Relaxed crystal structures

Sr2GeO4 (Pna21), relaxed in r2SCAN:
{"group": "Pna2_1", "cell": {"a": 7.258, "b": 9.987, "c": 5.82}, "sites": [["Sr", "4a", 0.3415, 0.5703, 0.26], ["Sr", "4a", 0.9877, 0.3028, 0.2488], ["Ge", "4a", 0.7922, 0.591, 0.2665], ["O", "4a", 0.021, 0.5522, 0.3286], ["O", "4a", 0.6612, 0.4452, 0.2053], ["O", "4a", 0.703, 0.6522, 0.527], ["O", "4a", 0.7592, 0.7109, 0.0494]]}

Li2GeO3 (Pna21), relaxed in r2SCAN:
{"group": "Pna2_1", "cell": {"a": 5.258, "b": 9.516, "c": 5.049}, "sites": [["Li", "4a", 0.159, 1.0097, 0.495], ["Li", "4a", 0.1657, 0.3353, 0.4825], ["Ge", "4a", 0.1795, 0.6623, 0.5083], ["O", "4a", 0.8575, 0.6858, 0.3849], ["O", "4a", 0.3126, 0.5137, 0.3747], ["O", "4a", 0.1744, 0.6689, 0.8485]]}

Li2GeO3 (P61), relaxed in r2SCAN:
{"group": "P6_1", "cell": {"a": 5.477, "c": 14.493}, "sites": [["Li", "6a", -0.0095, 0.329, 0.994], ["Li", "6a", 0.6493, 0.6731, 0.0018], ["Ge", "6a", 0.3369, 0.0243, -0.0063], ["O", "6a", 0.3038, 0.0172, 0.1199], ["O", "6a", 0.6289, 0.9978, 0.9685], ["O", "6a", 0.3338, 0.3246, 0.9609]]}

Li2SrGeO4 (Pmn21), relaxed in r2SCAN:
{"group": "Pmn2_1", "cell": {"a": 7.459, "b": 5.088, "c": 5.121}, "sites": [["Li", "4b", 0.2468, 0.3075, 0.99], ["Sr", "2a", 0.5, 0.7434, 0.9843], ["Ge", "2a", 0, 0.7937, -0.003], ["O", "4b", 0.1919, 0.6562, 0.8528], ["O", "2a", 0, 0.1396, 0.9559], ["O", "2a", 0.5, 0.2479, 0.8405]]}

Li4SrGe2O7 (Cc), relaxed in r2SCAN:
{"group": "Cc", "cell": {"a": 14.381, "b": 5.262, "c": 8.681, "beta": 100.93}, "sites": [["Li", "4a", 0.076, 0.6882, 0.864], ["Li", "4a", 0.1165, 0.1906, 0.7025], ["Li", "4a", 0.2676, 0.1845, 0.4142], ["Li", "4a", 0.4294, 0.1941, 0.123], ["Sr", "4a", 0.3433, 0.7676, 0.2652], ["Ge", "4a", -0.0054, 0.2038, 0.9741], ["Ge", "4a", 0.2036, 0.6805, 0.5641], ["O", "4a", 0.0989, 0.2102, 0.1349], ["O", "4a", 0.189, 0.6488, 0.0391], ["O", "4a", 0.213, 0.1541, 0.8945], ["O", "4a", 0.3038, 0.7315, 0.7113], ["O", "4a", 0.3999, 0.136, 0.5289], ["O", "4a", 0.4772, 0.6238, 0.4573], ["O", "4a", 0.5214, 0.1485, 0.3087]]}

Li2GeO3 (Cc), relaxed in r2SCAN:
{"group": "Cc", "cell": {"a": 9.407, "b": 5.524, "c": 5.676, "beta": 121.65}, "sites": [["Li", "4a", 0.849, 0.4139, 0], ["Li", "4a", 0.6703, 0.9306, 0.9785], ["Ge", "4a", -0.0048, 0.9142, -0.023], ["O", "4a", 0.1191, 0.9399, 0.3557], ["O", "4a", 0.9751, 0.6111, 0.9002], ["O", "4a", 0.8184, 0.0823, 0.8782]]}

Li10SrGe6O18 (P1), relaxed in r2SCAN:
{"group": "P1", "cell": {"a": 5.583, "b": 5.599, "c": 14.696, "alpha": 92.42, "beta": 88.62, "gamma": 119.82}, "sites": [["Sr", "1a", 0.99, 0.329, 0.972], ["Li", "1a", 0.6847, 0.9106, 0.1539], ["Li", "1a", 0.6906, 0.6116, 0.3111], ["Li", "1a", 0.0174, 0.6233, 0.4763], ["Li", "1a", 0.333, -0.0251, 0.634], ["Li", "1a", 0.3721, 0.3361, 0.8117], ["Li", "1a", 1.004, 0.5939, 0.1712], ["Li", "1a", 0.342, 0.92, 0.3305], ["Li", "1a", 0.3624, 0.287, 0.4852], ["Li", "1a", 0.0338, 0.3205, 0.654], ["Li", "1a", 0.6526, -0.016, 0.808], ["Ge", "1a", 0.3402, -0.0015, 0.9745], ["Ge", "1a", 0.3366, 0.2702, 0.1581], ["Ge", "1a", 0.9856, 0.2509, 0.3181], ["Ge", "1a", 0.6751, 0.9302, 0.4807], ["Ge", "1a", 0.6919, 0.6254, 0.6394], ["Ge", "1a", 0.0312, 0.6912, 0.8042], ["O", "1a", 0.3135, -0.0354, 0.1006], ["O", "1a", 0.2813, 0.2165, 0.2808], ["O", "1a", 0.9886, 0.2297, 0.442], ["O", "1a", 0.7125, 0.9437, 0.6045], ["O", "1a", 0.7196, 0.6755, 0.7633], ["O", "1a", 1.0125, 0.7532, 0.926], ["O", "1a", 0.5784, 0.9091, 0.9387], ["O", "1a", 0.6561, 0.5536, 0.1503], ["O", "1a", 0.0296, 0.5723, 0.3002], ["O", "1a", 0.3864, -0.0425, 0.462], ["O", "1a", 0.3747, 0.3433, 0.6166], ["O", "1a", 1.0084, 0.3679, 0.7943], ["O", "1a", 0.4037, 0.3169, 0.9464], ["O", "1a", 0.0382, 0.2749, 0.1302], ["O", "1a", 0.6839, -0.0399, 0.2852], ["O", "1a", 0.6741, 0.6316, 0.4458], ["O", "1a", 0.9875, 0.6161, 0.6094], ["O", "1a", 0.3244, 0.9745, 0.7659]]}
